Relaxed surfaces of Ti3NbN4 (Pm-3m)

Miller indices refer to the conventional cell with roughly a = 4.3 Å. A slab's termination, or an adsorbate's site, needn't be the most stable one. Unless it was free, the lattice is the bulk crystal's, which may come from another functional.

A (100) slab with S added as an adsorbate (N16Nb4STi12), relaxed in RPBE with the first 16 atoms held:
33
Lattice="4.3236 4.3236 0 -4.3236 4.3236 0 0 0 21.2654" pbc="T T F"
N 0 0 6.045
N 0 4.324 6.045
N -2.162 2.162 6.125
N 2.162 2.162 6.125
Ti 0 2.162 6.266
Ti -2.162 4.324 6.266
Ti 2.162 4.324 6.266
Ti 0 6.485 6.266
Nb 0 0 8.302
Ti -2.162 2.162 8.302
N 0 2.162 8.302
Ti 2.162 2.162 8.302
N -2.162 4.324 8.302
Nb 0 4.324 8.302
N 2.162 4.324 8.302
N 0 6.485 8.302
N 0 0 10.516
Ti 0 2.1 10.451
N -2.162 2.162 10.469
N 2.162 2.162 10.469
Ti -2.223 4.324 10.451
N 0 4.324 10.495
Ti 2.223 4.324 10.451
Ti 0 6.547 10.45
Ti -2.163 2.162 12.482
Ti 2.163 2.162 12.482
Nb 0 4.324 12.481
N 0 2.159 12.638
N -2.167 4.325 12.639
N 2.167 4.325 12.639
N 0 6.491 12.639
Nb 0 0.002 13.104
S 0 0.004 15.297

A (100) slab with S added as an adsorbate (N16Nb4STi12), relaxed in RPBE with the first 16 atoms held:
33
Lattice="4.3236 4.3236 0 -4.3236 4.3236 0 0 0 21.2654" pbc="T T F"
N 0 0 6.045
N 0 4.324 6.045
N -2.162 2.162 6.125
N 2.162 2.162 6.125
Ti 0 2.162 6.266
Ti -2.162 4.324 6.266
Ti 2.162 4.324 6.266
Ti 0 6.485 6.266
Nb 0 0 8.302
Ti -2.162 2.162 8.302
N 0 2.162 8.302
Ti 2.162 2.162 8.302
N -2.162 4.324 8.302
Nb 0 4.324 8.302
N 2.162 4.324 8.302
N 0 6.485 8.302
N -2.162 2.162 10.484
Ti -0.05 2.162 10.506
N 2.161 2.161 10.51
Ti -2.162 4.273 10.506
N 0.001 4.324 10.486
N 4.322 4.322 10.486
Ti 2.162 4.374 10.497
Ti 0.051 6.486 10.497
Ti 2.163 2.163 12.491
Nb 0.005 0.005 12.552
Nb -0.005 4.318 12.552
N 0.015 2.162 12.675
N -2.162 4.338 12.675
N 2.162 4.308 12.661
N -0.016 6.486 12.661
Ti 2.158 6.481 13.141
S 2.152 6.476 15.271
